Relaxed structures: Ni(001) on ZrO2(−111) (baddeleyite structure)

The metal film is strained to fit the substrate, and the learned potential PET-MAD placed it. DFT then relaxed the substrate's upper half and the film's two nearest planes, with the rest of the film rigid.

The substrate's slab alone (24 O and 12 Zr atoms), relaxed in r2SCAN+rVV10:
36
Lattice="6.7546 0 0 3.2547 6.5657 0 0 0 26.5952" pbc="T T F"
O 1.728 1.572 5.5
O 4.702 2.448 5.938
O 3.224 5.801 6.017
Zr 6.711 1.498 6.373
O 6.868 3.634 6.358
Zr 4.855 4.407 6.643
O 6.225 6 6.698
Zr 3.099 1.501 6.938
Zr 8.191 5.115 6.913
O 2.896 3.671 7.44
O 5.1 0.525 7.634
O 1.13 1.45 7.989
O 5.102 4.09 8.623
O 7.905 4.805 9.001
O 3.37 1.708 9.226
Zr 3.125 3.917 9.546
O 3.343 5.962 9.634
Zr 4.875 0.289 9.808
Zr 1.389 0.954 9.969
O 6.174 1.872 10.137
Zr 6.377 3.922 10.245
O 6.173 6.104 10.552
O 1.613 3.013 10.78
O 4.412 3.739 11.163
O 8.396 6.373 11.793
O 1.174 0.722 12.14
O 6.623 4.152 12.352
Zr 8.089 2.703 12.861
Zr 6.431 6.318 12.851
O 3.299 1.82 13.087
Zr 4.667 3.414 13.143
O 2.654 4.186 13.422
Zr 9.572 6.323 13.407
O 6.303 2.013 13.759
O 4.82 5.374 13.851
O 7.8 6.25 14.285

The strained film alone (32 Ni atoms), relaxed in r2SCAN+rVV10:
32
Lattice="6.7546 0 0 3.2547 6.5657 0 0 0 26.5952" pbc="T T F"
Ni 2.588 0.273 16.181
Ni 5.966 0.273 16.181
Ni 4.246 1.914 16.181
Ni 7.624 1.914 16.181
Ni 2.527 3.555 16.181
Ni 5.904 3.555 16.181
Ni 4.185 5.197 16.181
Ni 7.562 5.197 16.181
Ni 0.9 0.273 17.942
Ni 4.277 0.273 17.942
Ni 2.558 1.914 17.942
Ni 5.935 1.914 17.942
Ni 4.216 3.555 17.942
Ni 7.593 3.555 17.942
Ni 5.874 5.197 17.942
Ni 9.251 5.197 17.942
Ni 2.588 0.272 19.78
Ni 5.965 0.272 19.78
Ni 4.246 1.914 19.78
Ni 7.623 1.914 19.78
Ni 2.527 3.555 19.78
Ni 5.904 3.555 19.78
Ni 4.185 5.197 19.78
Ni 7.562 5.197 19.78
Ni 0.899 0.272 21.513
Ni 4.277 0.272 21.513
Ni 2.557 1.914 21.513
Ni 5.935 1.914 21.513
Ni 4.215 3.555 21.513
Ni 7.593 3.555 21.513
Ni 5.873 5.197 21.513
Ni 9.251 5.197 21.513
